Relaxed point defects in AgGa5Se8 (P1)

Each is one defect in a periodic cell, named by the atoms that it adds and removes. Nearby atoms may have rearranged, and its site needn't be the most stable one. Unless it was free, the lattice is the bulk crystal's, which may come from another functional.

Se in place of one Ga atom (Ag4Ga19Se33, charge +3), loosely relaxed in r2SCAN+rVV10:
56
Lattice="0.0036 11.2083 0.0015 -5.5941 0.0178 -10.9061 -11.166 5.6045 -0.001" pbc="T T T"
Ag -5.59 5.56 -10.855
Ga -11.192 5.689 -10.855
Ga -13.981 8.422 -10.899
Se -8.349 8.473 -10.878
Ag -5.635 11.215 -10.893
Ga -14.081 14.17 -10.902
Se -12.687 4.384 -9.466
Se -12.589 9.906 -9.494
Se -9.826 12.588 -9.532
Se -7.182 4.151 -9.357
Se -15.166 6.996 -9.417
Se -15.169 12.689 -9.414
Se -7.174 9.86 -9.279
Se -9.657 6.827 -9.247
Ga -5.613 2.708 -8.258
Ga -11.22 14.13 -8.183
Ga -5.534 8.371 -8.141
Ga -11.099 8.533 -8.082
Se -7.029 12.312 -7.067
Se -4.164 4.315 -6.993
Se -9.816 4.492 -7.023
Se -6.961 6.908 -6.932
Se -12.624 7.059 -6.86
Se -4.076 9.944 -6.901
Se -9.704 10.06 -6.875
Se -12.631 12.614 -6.879
Ag -8.375 2.819 -5.506
Ga -5.602 5.614 -5.489
Ga -13.979 8.572 -5.531
Ga -5.528 11.329 -5.521
Ga -13.956 14.079 -5.468
Ga -11.146 5.692 -5.4
Ga -11.167 11.25 -5.417
Ag -8.35 8.419 -5.349
Se -4.349 1.711 -4.132
Se -4.254 7.14 -4.061
Se -6.791 4.235 -3.978
Se -12.55 9.819 -3.992
Se -12.607 15.467 -4.007
Se -9.988 12.647 -3.886
Se -9.949 7.034 -3.837
Se -6.639 9.96 -3.774
Ga -2.962 11.408 -2.851
Ga -8.373 5.562 -2.771
Ga -2.782 5.761 -2.701
Ga -8.463 11.27 -2.614
Se -4.76 9.91 -1.931
Se -9.81 15.287 -1.565
Se -1.515 1.515 -1.532
Se -1.242 7.269 -1.495
Se -9.759 9.603 -1.524
Se -4.227 4.279 -1.398
Se -6.889 7.084 -1.414
Se -7.004 12.841 -1.444
Ga -5.743 11.33 -0.091
Ga -2.794 2.809 -0.007

Se in place of one Ga atom (Ag4Ga19Se33, charge +1), loosely relaxed in r2SCAN+rVV10:
56
Lattice="0.0036 11.2083 0.0015 -5.5941 0.0178 -10.9061 -11.166 5.6045 -0.001" pbc="T T T"
Ga -8.371 2.873 -10.888
Se -8.268 8.412 -10.876
Ag -16.73 11.145 -10.863
Ga -11.215 5.717 -10.844
Se -12.697 4.35 -9.493
Se -12.651 9.953 -9.514
Se -9.823 12.65 -9.5
Se -15.155 7.067 -9.401
Se -15.146 12.675 -9.433
Se -7.184 4.208 -9.325
Se -7.081 9.821 -9.327
Se -9.816 6.827 -9.193
Ga -5.619 2.755 -8.232
Ga -5.509 8.336 -8.138
Ga -11.215 8.53 -8.12
Ga -11.241 14.135 -8.144
Se -7.022 12.384 -7.068
Se -6.97 6.859 -6.986
Se -9.797 10.057 -6.986
Se -4.155 4.33 -6.942
Se -9.822 4.389 -6.928
Se -4.112 9.948 -6.881
Se -12.681 12.625 -6.856
Se -12.676 7.035 -6.828
Ga -2.864 2.922 -5.481
Ga -5.61 5.655 -5.471
Ag -8.406 8.433 -5.474
Ga -11.166 11.251 -5.451
Ga -5.641 11.288 -5.486
Ga -11.157 5.665 -5.41
Ga -2.819 8.507 -5.437
Ag -8.362 13.987 -5.443
Se -4.361 1.645 -4.085
Se -6.772 4.248 -3.964
Se -4.27 7.173 -4.017
Se -12.568 9.829 -4.022
Se -6.804 9.872 -3.972
Se -12.607 15.48 -3.983
Se -9.937 7.021 -3.895
Se -9.994 12.608 -3.889
Ga -8.366 5.577 -2.786
Ga -8.417 11.167 -2.759
Ga -2.757 5.783 -2.696
Ga -2.899 11.439 -2.743
Se -1.162 7.255 -1.562
Se -9.777 9.601 -1.574
Se -4.439 9.957 -1.638
Se -9.787 15.286 -1.575
Se -1.44 1.642 -1.527
Se -6.985 12.748 -1.474
Se -4.218 4.313 -1.384
Se -6.897 7.109 -1.431
Ga -5.661 11.316 -0.063
Ga -8.447 14.094 -0.05
Ag -11.159 5.662 -0.021
Ga -8.407 8.449 -0.032

Ag in place of one Se atom (Ag5Ga20Se31, charge +1), relaxed in r2SCAN+rVV10:
56
Lattice="0.0036 11.2083 0.0015 -5.5941 0.0178 -10.9061 -11.166 5.6045 -0.001" pbc="T T T"
Ga -8.227 8.656 -10.678
Se -12.621 4.347 -9.513
Se -12.717 9.948 -9.516
Se -9.783 12.606 -9.501
Se -7.142 4.19 -9.369
Se -15.129 7.001 -9.433
Se -9.77 7.079 -9.435
Se -15.218 12.762 -9.43
Ag -7.487 10.321 -8.86
Ga -5.576 2.734 -8.308
Ga -5.659 8.504 -8.293
Ga -11.254 8.526 -8.158
Ga -11.18 14.138 -8.13
Se -6.998 6.905 -7.091
Se -6.957 12.341 -7.088
Se -9.768 4.433 -6.985
Se -9.804 9.972 -6.958
Se -4.162 4.274 -6.936
Se -4.105 9.935 -6.937
Se -12.643 12.609 -6.886
Se -12.664 7.029 -6.837
Ga -5.637 5.69 -5.554
Ga -2.832 8.471 -5.483
Ga -5.583 11.214 -5.478
Ag -8.384 13.975 -5.495
Ga -2.843 2.903 -5.437
Ga -11.136 5.636 -5.439
Ag -8.345 8.391 -5.414
Ga -11.142 11.27 -5.43
Se -4.295 7.156 -4.074
Se -4.323 1.557 -4.042
Se -6.773 4.25 -4.043
Se -12.589 9.862 -3.987
Se -12.586 15.424 -4.031
Se -9.946 6.986 -3.896
Se -6.739 9.839 -3.939
Se -9.927 12.598 -3.902
Ga -8.384 5.525 -2.804
Ga -8.385 11.134 -2.779
Ga -2.862 11.317 -2.707
Ga -2.804 5.828 -2.631
Se -9.785 9.618 -1.57
Se -9.774 15.217 -1.569
Se -1.424 1.543 -1.476
Se -6.908 7.077 -1.488
Se -6.926 12.698 -1.468
Se -4.245 4.248 -1.416
Se -1.405 7.34 -1.426
Se -4.235 9.796 -1.359
Ga -8.414 8.409 -0.084
Ga -8.386 14.069 -0.051
Ga -2.769 2.845 0
Ga -5.579 5.714 0
Ag -11.161 11.225 -0.031
Ga -5.65 11.248 -0.034
Ag -11.154 16.774 0.001

Ag in place of one Se atom (Ag5Ga20Se31, charge -1), relaxed in r2SCAN+rVV10:
56
Lattice="0.0036 11.2083 0.0015 -5.5941 0.0178 -10.9061 -11.166 5.6045 -0.001" pbc="T T T"
Ga -8.346 2.837 -10.871
Ga -11.208 5.697 -10.891
Ag -16.722 11.316 -10.894
Ga -8.333 8.907 -10.754
Ag -5.832 10.604 -10.553
Se -12.687 4.333 -9.524
Se -15.251 7.006 -9.537
Se -9.808 7.079 -9.529
Se -12.719 9.956 -9.535
Se -9.844 12.627 -9.479
Se -7.162 4.223 -9.358
Se -15.109 12.701 -9.356
Ag -7.725 10.283 -8.659
Ga -5.5 8.835 -8.475
Ga -5.584 2.763 -8.299
Ga -11.255 8.487 -8.229
Ga -11.232 14.168 -8.133
Se -6.834 7.029 -7.204
Se -9.814 4.467 -6.976
Se -6.932 12.446 -7
Se -4.159 4.305 -6.937
Se -12.68 7.041 -6.858
Se -9.84 9.91 -6.934
Se -3.921 9.991 -6.773
Se -12.636 12.639 -6.813
Ga -5.675 5.771 -5.602
Ag -8.394 2.835 -5.474
Ga -2.843 2.925 -5.466
Ag -8.339 8.226 -5.487
Ga -5.527 11.246 -5.478
Ga -11.181 5.653 -5.411
Ga -11.139 11.265 -5.414
Ga -2.772 8.503 -5.333
Se -6.833 9.857 -4.07
Se -4.283 1.611 -4.018
Se -6.778 4.324 -4.037
Se -4.29 7.135 -4.042
Se -12.589 9.827 -3.977
Se -9.97 7.008 -3.877
Se -9.939 12.626 -3.907
Se -12.514 15.452 -3.892
Ga -8.42 5.538 -2.773
Ga -8.378 11.161 -2.814
Ga -2.874 11.352 -2.653
Ga -2.799 5.803 -2.619
Se -9.784 9.676 -1.572
Se -4.421 9.831 -1.569
Se -6.941 7.07 -1.478
Se -6.925 12.722 -1.512
Se -9.785 15.225 -1.516
Se -4.241 4.201 -1.398
Se -1.491 7.314 -1.395
Se -1.384 1.377 -1.278
Ga -8.447 8.421 -0.08
Ga -5.658 11.258 -0.081
Ga -8.411 13.981 -0.045

Ag in place of one Se atom (Ag5Ga20Se31, charge -3), loosely relaxed in r2SCAN+rVV10:
56
Lattice="0.0036 11.2083 0.0015 -5.5941 0.0178 -10.9061 -11.166 5.6045 -0.001" pbc="T T T"
Ga -8.5 2.814 -10.876
Ga -11.223 5.614 -10.89
Ag -5.852 10.526 -10.619
Ga -8.477 9.156 -10.475
Se -15.303 6.993 -9.594
Se -9.834 7.076 -9.566
Se -12.734 9.917 -9.557
Se -12.774 4.328 -9.523
Se -7.219 4.187 -9.391
Se -9.928 12.601 -9.434
Se -15.062 12.669 -9.414
Ga -5.516 8.789 -8.573
Ag -7.625 10.446 -8.509
Ga -5.594 2.78 -8.332
Ga -11.257 8.443 -8.245
Ga -11.316 14.158 -8.136
Se -6.785 7.011 -7.225
Se -4.155 4.274 -6.995
Se -9.838 4.429 -7.001
Se -12.691 6.907 -7.003
Se -9.886 9.937 -6.984
Se -6.913 12.492 -6.944
Se -3.956 9.942 -6.782
Se -12.655 12.638 -6.787
Ga -5.522 5.879 -5.581
Ag -8.358 8.26 -5.599
Ga -13.966 8.44 -5.596
Ga -11.196 5.649 -5.453
Ga -5.51 11.214 -5.465
Ga -11.227 11.129 -5.395
Ag -8.455 14.062 -5.418
Ga -2.833 8.459 -5.297
Se -4.256 1.583 -4.062
Se -6.721 4.354 -4.144
Se -12.586 9.64 -4.115
Se -6.864 9.837 -4.08
Se -4.094 6.992 -3.959
Se -9.939 7.004 -3.942
Se -10.006 12.57 -3.923
Se -12.524 15.461 -3.924
Ga -8.311 5.574 -2.86
Ga -8.418 11.148 -2.824
Ga -2.871 11.337 -2.651
Ga -2.161 5.756 -2.084
Se -6.939 12.714 -1.568
Se -9.69 15.293 -1.621
Se -6.902 7.084 -1.488
Se -9.829 9.704 -1.542
Se -4.427 9.847 -1.536
Se -4.359 4.114 -1.38
Se -1.442 1.393 -1.253
Se -1.353 7.973 -0.979
Ga -8.457 8.396 -0.119
Ga -5.707 11.261 -0.095
Ga -8.421 13.991 -0.109
Ag -0.125 5.788 -0.016

Ag in place of one Se atom (Ag5Ga20Se31, charge -2, atomic moments summing to 0.7 μB), relaxed in r2SCAN+rVV10:
56
Lattice="0.0036 11.2083 0.0015 -5.5941 0.0178 -10.9061 -11.166 5.6045 -0.001" pbc="T T T"
Ga -8.419 2.837 -10.858
Ga -11.224 5.659 -10.871
Ga -8.409 9.033 -10.559
Ag -5.727 10.562 -10.513
Se -12.747 4.318 -9.533
Se -15.257 7.013 -9.541
Se -9.812 7.073 -9.534
Se -12.74 9.948 -9.545
Se -9.883 12.613 -9.461
Se -7.185 4.22 -9.372
Se -15.057 12.662 -9.4
Ga -5.472 8.78 -8.559
Ag -7.643 10.372 -8.59
Ga -5.594 2.776 -8.313
Ga -11.265 8.467 -8.247
Ga -11.281 14.155 -8.144
Se -6.79 7.028 -7.244
Se -4.159 4.278 -6.956
Se -9.83 4.422 -6.982
Se -9.873 9.938 -6.984
Se -6.916 12.449 -6.977
Se -12.682 6.964 -6.941
Se -3.944 9.957 -6.797
Se -12.647 12.647 -6.786
Ga -5.599 5.82 -5.6
Ag -8.354 8.251 -5.596
Ga -13.979 8.469 -5.515
Ga -5.52 11.204 -5.468
Ga -11.182 5.654 -5.439
Ga -11.178 11.186 -5.394
Ag -8.412 14.028 -5.436
Ga -2.796 8.499 -5.314
Se -6.756 4.345 -4.089
Se -6.85 9.826 -4.068
Se -4.28 1.581 -4.035
Se -4.213 7.089 -3.998
Se -12.59 9.748 -4.036
Se -9.947 7.024 -3.933
Se -9.974 12.602 -3.907
Se -12.503 15.454 -3.905
Ga -8.38 5.565 -2.819
Ga -8.4 11.15 -2.83
Ga -2.868 11.337 -2.65
Ga -2.58 5.839 -2.421
Se -9.815 9.693 -1.566
Se -6.921 12.724 -1.563
Se -9.757 15.257 -1.576
Se -6.93 7.076 -1.469
Se -4.406 9.847 -1.513
Se -4.285 4.187 -1.375
Se -1.433 1.365 -1.234
Se -1.478 7.621 -1.172
Ga -8.463 8.425 -0.096
Ga -5.691 11.277 -0.082
Ga -8.417 13.977 -0.105
Ag -0.05 5.746 -0.026

Ag in place of one Ga atom (Ag5Ga19Se32, charge -2), relaxed in r2SCAN+rVV10:
56
Lattice="0.0036 11.2083 0.0015 -5.5941 0.0178 -10.9061 -11.166 5.6045 -0.001" pbc="T T T"
Ga -11.226 11.312 -10.902
Ga -14.01 14.086 -10.868
Ga -8.378 8.455 -10.782
Se -12.668 9.95 -9.518
Se -9.811 12.672 -9.481
Se -7.194 4.18 -9.355
Se -12.806 4.305 -9.397
Se -15.114 7.106 -9.437
Se -15.203 12.618 -9.418
Se -9.692 7.097 -9.335
Se -7.083 9.847 -9.345
Ga -5.588 2.77 -8.271
Ga -5.606 8.339 -8.222
Ga -11.125 8.585 -8.165
Ga -11.296 14.167 -8.181
Se -9.835 4.405 -6.979
Se -6.99 6.829 -6.984
Se -6.965 12.474 -7.02
Se -4.14 4.306 -6.902
Se -12.631 7.082 -6.872
Se -4.155 9.886 -6.876
Se -9.777 10.107 -6.938
Se -12.66 12.601 -6.825
Ag -8.377 2.829 -5.458
Ga -11.167 5.655 -5.464
Ga -5.618 5.66 -5.469
Ga -5.634 11.267 -5.495
Ga -2.824 2.899 -5.446
Ag -8.391 8.43 -5.446
Ga -2.847 8.458 -5.436
Ga -11.143 11.273 -5.402
Se -4.282 1.532 -4.052
Se -6.792 4.28 -3.958
Se -4.281 7.127 -4.013
Se -12.555 9.836 -4.008
Se -6.78 9.886 -3.958
Se -12.588 15.439 -4.023
Se -9.976 6.99 -3.933
Se -9.943 12.638 -3.881
Ga -8.403 11.174 -2.757
Ga -8.367 5.635 -2.737
Ga -2.816 11.341 -2.664
Ga -2.841 5.678 -2.609
Se -6.983 7.233 -1.59
Se -9.839 9.696 -1.559
Se -9.72 15.222 -1.578
Se -1.36 1.564 -1.491
Se -4.224 4.087 -1.514
Se -1.461 7.27 -1.502
Se -4.253 9.837 -1.369
Se -6.943 12.71 -1.435
Ga -2.778 2.85 -0.058
Ga -8.408 8.452 -0.139
Ag -11.068 5.577 -0.001
Ag -0.091 5.628 0.001
Ag -5.624 5.687 -0.013

Ga in place of one Se atom (Ag4Ga21Se31, charge +3), loosely relaxed in r2SCAN+rVV10:
56
Lattice="0.0036 11.2083 0.0015 -5.5941 0.0178 -10.9061 -11.166 5.6045 -0.001" pbc="T T T"
Ga -8.553 2.793 -10.855
Ga -11.248 11.265 -10.886
Ga -11.212 5.696 -10.843
Ga -8.352 8.439 -10.819
Ga -16.267 7.86 -10.296
Se -6.82 3.942 -9.527
Se -12.72 4.397 -9.474
Se -12.736 9.893 -9.48
Se -9.766 7.013 -9.408
Se -15.058 12.648 -9.377
Se -9.842 12.597 -9.378
Se -7.105 9.794 -9.286
Ga -5.531 8.316 -8.207
Ga -11.209 8.517 -8.105
Ga -11.288 14.156 -8.113
Ga -6.298 3.255 -7.215
Se -6.924 12.222 -7.07
Se -9.8 4.41 -6.996
Se -6.939 6.774 -7.016
Se -9.789 10.024 -6.97
Se -12.709 7.02 -6.877
Se -4.083 9.889 -6.894
Se -4.159 4.304 -6.833
Se -12.661 12.596 -6.822
Ag -8.255 2.808 -5.57
Ga -11.15 5.663 -5.454
Ag -8.33 8.411 -5.488
Ga -2.799 2.873 -5.383
Ga -5.548 5.81 -5.378
Ga -2.797 8.482 -5.421
Ga -5.536 11.18 -5.415
Ga -11.1 11.275 -5.425
Se -4.265 1.534 -3.977
Se -6.723 4.259 -3.987
Se -12.534 9.86 -3.981
Se -9.853 12.701 -3.967
Se -12.5 15.405 -3.993
Se -9.936 7.013 -3.931
Se -4.247 7.228 -3.928
Se -6.732 9.798 -3.929
Ga -8.283 11.255 -2.872
Ga -8.406 5.534 -2.838
Ga -2.79 11.267 -2.699
Ga -2.772 5.753 -2.634
Se -9.709 9.675 -1.709
Se -9.736 15.222 -1.565
Se -1.441 1.693 -1.49
Se -6.902 7.036 -1.483
Se -4.283 4.246 -1.38
Se -1.373 7.242 -1.449
Se -6.869 12.723 -1.444
Se -4.228 9.818 -1.346
Ga -8.29 8.509 -0.222
Ag -0.156 11.03 -0.163
Ag -10.953 11.301 -0.094
Ga -8.378 14.047 -0.024

Ga in place of one Se atom (Ag4Ga21Se31, charge -3), loosely relaxed in r2SCAN+rVV10:
56
Lattice="0.0036 11.2083 0.0015 -5.5941 0.0178 -10.9061 -11.166 5.6045 -0.001" pbc="T T T"
Ga -8.328 2.912 -10.86
Ga -13.925 8.813 -10.757
Ga -11.463 11.122 -10.688
Se -12.652 4.337 -9.543
Se -9.791 7.029 -9.457
Se -15.166 7.062 -9.499
Se -15.149 12.677 -9.455
Se -9.749 12.707 -9.531
Se -7.198 9.794 -9.388
Se -7.076 4.244 -9.346
Ga -13.115 10.385 -9.084
Ga -5.57 2.692 -8.275
Ga -5.607 8.384 -8.273
Ga -11.397 8.818 -8.343
Ga -11.155 14.136 -8.201
Se -9.806 4.426 -6.956
Se -6.948 6.827 -7.024
Se -6.98 12.427 -7.02
Se -4.143 4.248 -6.871
Se -4.123 9.889 -6.917
Se -9.717 9.986 -6.929
Se -12.644 12.598 -6.921
Se -12.582 6.999 -6.812
Ag -8.357 2.811 -5.464
Ga -5.625 5.625 -5.476
Ga -13.955 8.408 -5.463
Ga -11.076 11.231 -5.495
Ga -5.601 11.258 -5.502
Ga -13.937 14.083 -5.46
Ga -11.168 5.625 -5.404
Ag -8.316 8.376 -5.418
Se -4.288 7.148 -4.06
Se -12.584 9.858 -4.055
Se -4.277 1.531 -4.033
Se -6.755 9.894 -3.955
Se -12.561 15.423 -3.957
Se -6.778 4.241 -3.946
Se -9.908 6.957 -3.899
Se -9.967 12.628 -3.932
Ga -8.41 11.191 -2.771
Ga -8.349 5.569 -2.706
Ga -2.82 5.746 -2.704
Ga -2.81 11.333 -2.616
Se -9.771 9.574 -1.681
Se -9.784 15.242 -1.552
Se -1.394 1.695 -1.529
Se -1.417 7.222 -1.503
Se -6.906 12.704 -1.519
Se -4.247 4.24 -1.408
Se -6.961 7.129 -1.415
Se -4.262 9.871 -1.378
Ag -11.095 11.16 -0.101
Ga -8.36 14.024 -0.114
Ga -5.611 5.74 -0.023
Ga -2.844 8.419 -0.002
Ag -0.045 11.224 -0.011

Ga in place of one Se atom (Ag4Ga21Se31, charge +2, atomic moments summing to 0.6 μB), relaxed in r2SCAN+rVV10:
56
Lattice="0.0036 11.2083 0.0015 -5.5941 0.0178 -10.9061 -11.166 5.6045 -0.001" pbc="T T T"
Ga -8.463 2.799 -10.875
Ga -11.239 5.713 -10.895
Ga -14.071 8.474 -10.904
Ga -11.229 11.288 -10.884
Ga -8.388 8.432 -10.846
Ga -5.039 1.832 -9.818
Se -6.676 3.893 -9.597
Se -12.714 4.392 -9.495
Se -12.692 9.962 -9.469
Se -9.791 7.009 -9.437
Se -15.055 12.643 -9.394
Se -9.805 12.633 -9.403
Se -7.153 9.746 -9.284
Ga -5.549 8.289 -8.239
Ga -11.204 8.56 -8.141
Ga -11.27 14.161 -8.139
Ga -6.351 3.41 -7.243
Se -6.848 12.31 -7.146
Se -9.798 4.418 -7.001
Se -6.937 6.745 -7.011
Se -9.764 10.023 -6.968
Se -12.693 7.047 -6.892
Se -4.11 9.877 -6.923
Se -4.152 4.351 -6.812
Se -12.643 12.606 -6.831
Ag -8.235 2.821 -5.57
Ga -11.151 5.672 -5.458
Ag -8.324 8.392 -5.49
Ga -5.551 11.206 -5.455
Ga -2.803 2.885 -5.395
Ga -2.799 8.491 -5.446
Ga -11.082 11.268 -5.432
Ga -5.549 5.821 -5.342
Se -4.292 1.546 -4.018
Se -6.737 4.281 -3.959
Se -6.721 9.81 -3.97
Se -12.526 9.861 -3.986
Se -9.81 12.672 -3.982
Se -12.53 15.431 -4.017
Se -9.939 7.02 -3.934
Se -4.239 7.251 -3.925
Ga -8.401 5.577 -2.786
Ga -8.297 11.184 -2.82
Ga -2.823 11.294 -2.704
Ga -2.767 5.754 -2.647
Se -9.721 9.657 -1.671
Se -9.739 15.199 -1.596
Se -1.437 1.642 -1.537
Se -1.388 7.278 -1.486
Se -6.868 12.718 -1.455
Se -4.251 4.25 -1.38
Se -6.966 7.099 -1.433
Se -4.256 9.82 -1.365
Ag -0.201 10.957 -0.186
Ag -10.957 11.363 -0.157
Ga -8.376 14.048 -0.044

Ga in place of one Se atom (Ag4Ga21Se31, charge -2, atomic moments summing to 0.5 μB), loosely relaxed in r2SCAN+rVV10:
56
Lattice="0.0036 11.2083 0.0015 -5.5941 0.0178 -10.9061 -11.166 5.6045 -0.001" pbc="T T T"
Ga -8.342 2.929 -10.861
Ga -11.244 5.791 -10.875
Ga -8.459 8.468 -10.846
Ga -14.097 8.69 -10.827
Ga -11.393 11.33 -10.744
Se -12.674 4.35 -9.507
Se -15.236 7.008 -9.494
Se -9.74 12.727 -9.481
Se -9.858 7.096 -9.397
Se -15.076 12.615 -9.448
Se -7.092 4.25 -9.342
Se -7.155 9.765 -9.335
Ga -12.924 10.142 -9.34
Ga -5.595 2.701 -8.258
Ga -5.56 8.316 -8.267
Ga -11.162 14.173 -8.158
Ga -11.391 8.762 -8.11
Se -6.949 6.815 -7.021
Se -6.993 12.437 -6.992
Se -4.111 4.25 -6.914
Se -9.791 4.454 -6.938
Se -4.123 9.885 -6.92
Se -9.715 9.989 -6.862
Se -12.608 12.622 -6.873
Se -12.613 6.99 -6.763
Ga -5.601 5.618 -5.502
Ga -2.802 8.481 -5.453
Ga -5.621 11.241 -5.493
Ag -8.377 2.818 -5.443
Ga -2.823 2.832 -5.431
Ga -11.157 5.617 -5.369
Ag -8.289 8.351 -5.389
Ga -11.081 11.252 -5.427
Se -4.298 7.152 -4.058
Se -4.304 1.527 -4.032
Se -6.756 4.247 -3.955
Se -12.607 9.869 -4.022
Se -9.915 6.967 -3.878
Se -6.757 9.889 -3.922
Se -9.967 12.654 -3.881
Se -12.577 15.408 -3.949
Ga -8.403 11.201 -2.751
Ga -8.342 5.566 -2.725
Ga -2.842 5.766 -2.672
Ga -2.843 11.327 -2.624
Se -9.836 9.609 -1.703
Se -1.43 1.684 -1.531
Se -1.461 7.25 -1.459
Se -6.892 12.775 -1.542
Se -9.769 15.247 -1.547
Se -4.278 4.279 -1.362
Se -6.992 7.142 -1.399
Se -4.294 9.894 -1.329
Ag -11.114 11.195 -0.072
Ga -8.366 14.036 -0.091
Ag -0.103 11.183 -0.047

Ga in place of one Ag atom (Ag3Ga21Se32, charge +2), relaxed in r2SCAN+rVV10:
56
Lattice="0.0036 11.2083 0.0015 -5.5941 0.0178 -10.9061 -11.166 5.6045 -0.001" pbc="T T T"
Ga -11.168 5.688 -10.894
Ga -13.981 14.085 -10.886
Ga -8.38 2.857 -10.805
Se -12.66 4.39 -9.478
Se -15.288 7 -9.512
Se -9.752 7.085 -9.453
Se -12.724 9.933 -9.507
Se -7.014 9.903 -9.467
Se -9.814 12.621 -9.439
Se -15.146 12.669 -9.411
Se -7.157 4.231 -9.333
Ga -5.681 2.764 -8.158
Ga -5.516 8.386 -8.176
Ga -11.212 8.575 -8.127
Ga -11.205 14.164 -8.109
Se -6.998 6.896 -7.052
Se -9.783 4.463 -6.977
Se -9.782 10.056 -6.964
Se -7.006 12.41 -6.97
Se -4.163 4.282 -6.92
Se -12.673 7.047 -6.88
Se -4.095 9.946 -6.883
Se -12.645 12.629 -6.848
Ga -11.158 5.66 -5.453
Ga -5.662 5.68 -5.515
Ag -8.404 14.027 -5.455
Ga -2.834 2.893 -5.448
Ag -8.366 8.444 -5.439
Ga -2.831 8.475 -5.442
Ga -11.135 11.272 -5.418
Ga -5.613 11.259 -5.448
Se -4.301 7.137 -4.05
Se -4.272 1.566 -3.997
Se -6.802 4.27 -3.964
Se -12.568 9.822 -4.001
Se -12.55 15.418 -4.008
Se -9.985 7.05 -3.917
Se -6.761 9.859 -3.928
Se -9.95 12.627 -3.875
Ga -8.381 5.651 -2.84
Ga -8.402 11.159 -2.789
Ga -2.815 5.741 -2.694
Ga -2.831 11.286 -2.716
Se -9.795 9.632 -1.572
Se -6.886 7.091 -1.459
Se -1.401 7.244 -1.518
Se -6.961 12.753 -1.475
Se -9.823 15.371 -1.465
Se -1.351 1.51 -1.411
Se -4.231 4.191 -1.396
Se -4.309 9.847 -1.402
Ga -8.402 8.444 -0.108
Ga -11.147 5.619 -0.016
Ga -2.791 8.464 -0.036
Ag -11.161 11.216 -0.005
Ga -5.685 11.317 0.001

One interstitial Ag atom (Ag10Ga45Se72, charge +1), relaxed in r2SCAN+rVV10:
127
Lattice="13.9555 2.8104 -5.45 2.7913 14.019 -5.4502 5.5977 11.1904 10.9077" pbc="T T T"
Se 15.16 15.434 -9.312
Ga 11.095 14.171 -8.11
Se 15.35 12.45 -7.015
Se 15.357 18.071 -7.012
Se 12.526 10.043 -6.945
Se 12.521 15.651 -6.944
Se 9.671 12.646 -6.831
Ag 13.96 8.411 -5.458
Ag 13.961 14.024 -5.457
Ga 16.699 16.874 -5.491
Ga 11.171 5.687 -5.386
Ga 8.33 8.5 -5.424
Ga 5.591 11.248 -5.437
Ga 11.176 11.261 -5.412
Ga 8.333 14.106 -5.428
Ga 11.183 16.876 -5.408
Ag 13.825 2.958 -5.333
Se 9.753 4.234 -3.978
Se 6.849 7.165 -4.037
Se 9.761 9.826 -3.979
Se 15.571 9.849 -3.959
Se 6.893 12.76 -4.003
Se 9.773 15.425 -3.987
Se 15.579 15.454 -3.961
Se 18.03 18.381 -4.044
Se 15.592 21.056 -3.969
Se 12.397 7.032 -3.874
Se 4.405 9.866 -3.938
Se 12.381 12.623 -3.901
Se 4.428 15.476 -3.917
Se 12.397 18.226 -3.888
Ga 13.96 5.575 -2.769
Ga 2.779 11.17 -2.759
Ga 13.933 11.153 -2.81
Ga 13.954 16.757 -2.794
Ga 8.328 5.764 -2.669
Ga 8.365 11.353 -2.65
Ga 8.326 16.93 -2.704
Ga 19.418 22.502 -2.703
Se 1.395 4.02 -1.552
Se 12.558 9.646 -1.561
Se 12.552 15.244 -1.583
Se 12.6 20.828 -1.596
Se 9.75 7.247 -1.498
Se 4.241 12.717 -1.45
Se 15.377 12.71 -1.485
Se 9.775 12.846 -1.482
Se 15.418 18.311 -1.477
Se 9.738 18.409 -1.521
Se 4.285 1.552 -1.433
Se 6.899 4.241 -1.388
Se 4.239 7.104 -1.448
Se 15.425 7.128 -1.449
Se 6.911 9.841 -1.377
Se 6.906 15.432 -1.381
Se 18.076 15.472 -1.407
Se 18.021 21 -1.367
Se 20.777 23.789 -1.236
Ga 13.909 8.452 -0.051
Ga 16.649 11.274 -0.051
Ga 13.893 14.057 -0.056
Ga 13.934 19.642 -0.052
Ga 2.749 2.86 -0.02
Ag 11.165 5.612 -0.005
Ga 5.538 5.692 0.013
Ga 2.743 8.451 -0.04
Ga 8.402 8.451 0.045
Ag 11.183 11.211 0.009
Ga 5.54 11.301 0.01
Ga 8.41 14.052 0.042
Ag 11.177 16.806 -0.012
Ga 5.537 16.892 -0.003
Ga 16.695 16.908 0.002
Ga 8.358 19.601 -0.012
Ga 16.692 22.494 0.027
Ga 19.564 19.653 0.057
Ga 19.494 25.301 0.107
Se 18 12.764 1.343
Se 9.865 20.893 1.313
Se 4.077 4.358 1.424
Se 4.072 9.958 1.407
Se 15.231 9.97 1.42
Se 15.202 15.584 1.395
Se 15.228 21.15 1.419
Se 6.964 7.027 1.473
Se 6.97 12.636 1.462
Se 12.797 12.651 1.501
Se 6.973 18.224 1.48
Se 12.839 18.198 1.48
Se 18.124 18.223 1.466
Se 18.107 23.829 1.502
Se 12.83 23.879 1.519
Se 9.613 9.808 1.564
Se 9.613 15.412 1.564
Ga 11.183 8.346 2.646
Ga 11.169 13.952 2.67
Ga 11.251 19.48 2.697
Ag 8.363 22.393 2.736
Ga 5.545 8.561 2.755
Ga 5.555 14.178 2.754
Ga 16.64 14.224 2.803
Ga 16.71 19.753 2.779
Se 6.965 10.05 3.934
Se 9.778 12.434 3.891
Se 9.794 18.007 3.861
Se 12.626 9.89 4.001
Se 12.63 15.497 4.005
Se 6.965 15.647 3.962
Se 18.105 15.672 3.951
Se 12.627 21.105 4.006
Se 4.118 7.034 4.057
Se 15.267 12.631 4.065
Se 15.277 18.24 4.077
Se 9.917 23.903 4.114
Ag 8.558 8.545 5.319
Ga 5.647 11.312 5.437
Ga 11.153 11.265 5.4
Ag 8.391 14.009 5.442
Ga 11.141 16.838 5.423
Ga 13.911 14.096 5.485
Ag 8.536 19.441 5.579
Se 12.448 12.757 6.876
Se 9.999 15.436 6.949
Se 6.808 12.625 7.026
Se 6.802 18.182 7.06
Ga 8.46 11.241 8.085
Ga 8.385 16.731 8.146
